Relaxed structures from a DFT study of gaseous PhNHMe; name: N-methylaniline

They can include metastable forms and fragments. An ion may have rearranged or come apart. Learned potentials proposed many of the starting structures.

The cation of the molecule with SMILES CNc1ccccc1 (7 C, 9 H and 1 N atoms, charge +1, doublet), relaxed in ωB97X-D3(BJ):
17
pbc="F F F"
C -2.293 -1.25 0.596
N -1.665 -0.064 0.018
C -0.358 0.164 -0.084
C 0.608 -0.786 0.392
C 1.948 -0.503 0.264
C 2.372 0.708 -0.329
C 1.432 1.651 -0.8
C 0.086 1.394 -0.685
H -1.993 -2.149 0.037
H -2.004 -1.355 1.652
H -3.381 -1.133 0.531
H -2.284 0.653 -0.341
H 0.28 -1.721 0.849
H 2.692 -1.219 0.622
H 3.441 0.917 -0.424
H 1.775 2.583 -1.256
H -0.657 2.111 -1.044

The neutral form of the molecule with SMILES C[N]c1ccccc1 (7 C, 8 H and 1 N atoms, doublet), relaxed in ωB97X-D3(BJ):
16
pbc="F F F"
C 2.327 -1.401 0.031
N 1.294 -0.98 0.947
C 0.269 -0.259 0.452
C -0.738 0.143 1.384
C -1.833 0.887 0.979
C -1.972 1.261 -0.367
C -0.998 0.879 -1.303
C 0.105 0.134 -0.913
H 2.826 -0.539 -0.451
H 1.926 -2.041 -0.776
H 3.088 -1.975 0.579
H -0.604 -0.163 2.425
H -2.592 1.184 1.708
H -2.837 1.848 -0.687
H -1.11 1.173 -2.351
H 0.85 -0.152 -1.657

The cation of the molecule with SMILES C[N]c1ccccc1 (7 C, 8 H and 1 N atoms, charge +1, singlet), relaxed in ωB97X-D3(BJ):
16
pbc="F F F"
C 2.436 -1.26 0.044
N 1.764 -0.015 0.225
C 0.483 0.154 0.096
C -0.497 -0.867 -0.251
C -1.819 -0.525 -0.348
C -2.218 0.817 -0.111
C -1.308 1.835 0.226
C 0.026 1.516 0.329
H 3.219 -1.083 -0.715
H 2.998 -1.448 0.976
H 1.822 -2.131 -0.224
H -0.18 -1.896 -0.431
H -2.573 -1.273 -0.607
H -3.282 1.066 -0.195
H -1.662 2.854 0.399
H 0.79 2.255 0.587

The anion of the molecule with SMILES C[N]c1ccccc1 (7 C, 8 H and 1 N atoms, charge -1, singlet), relaxed in ωB97X-D3(BJ):
16
pbc="F F F"
C 2.18 -1.591 -0.054
N 1.012 -1.435 0.767
C 0.17 -0.478 0.399
C -1.033 -0.257 1.176
C -1.959 0.717 0.86
C -1.791 1.571 -0.256
C -0.64 1.387 -1.03
C 0.313 0.411 -0.735
H 2.829 -0.682 -0.097
H 1.955 -1.845 -1.119
H 2.809 -2.411 0.341
H -1.181 -0.909 2.044
H -2.849 0.829 1.494
H -2.529 2.341 -0.501
H -0.474 2.031 -1.905
H 1.189 0.322 -1.383

The neutral form of the molecule with SMILES [NH]c1ccccc1 (6 C, 6 H and 1 N atoms, doublet), relaxed in ωB97X-D3(BJ):
13
pbc="F F F"
N 2.252 -1.081 -0.153
C 1.051 -0.505 -0.07
C 0.832 0.854 0.338
C -0.447 1.38 0.397
C -1.556 0.586 0.055
C -1.372 -0.748 -0.35
C -0.1 -1.29 -0.414
H 2.97 -0.405 0.12
H 1.699 1.467 0.604
H -0.597 2.417 0.71
H -2.563 1.007 0.104
H -2.24 -1.359 -0.614
H 0.071 -2.323 -0.725

The cation of the molecule with SMILES [NH]c1ccccc1 (6 C, 6 H and 1 N atoms, charge +1, singlet), relaxed in ωB97X-D3(BJ):
13
pbc="F F F"
N 2.197 -1.062 -0.157
C 1.05 -0.492 -0.07
C 0.84 0.899 0.35
C -0.428 1.403 0.407
C -1.523 0.565 0.056
C -1.376 -0.779 -0.355
C -0.116 -1.312 -0.421
H 2.971 -0.439 0.1
H 1.712 1.507 0.611
H -0.615 2.434 0.716
H -2.533 0.987 0.107
H -2.258 -1.37 -0.613
H 0.079 -2.344 -0.73

The anion of the molecule with SMILES [NH]c1ccccc1 (6 C, 6 H and 1 N atoms, charge -1, singlet), relaxed in ωB97X-D3(BJ):
13
pbc="F F F"
N 2.293 -1.09 -0.159
C 1.095 -0.525 -0.076
C 0.825 0.84 0.331
C -0.46 1.364 0.393
C -1.593 0.601 0.061
C -1.368 -0.733 -0.341
C -0.097 -1.279 -0.41
H 2.993 -0.4 0.113
H 1.682 1.474 0.599
H -0.589 2.408 0.711
H -2.602 1.021 0.111
H -2.227 -1.364 -0.609
H 0.047 -2.318 -0.725
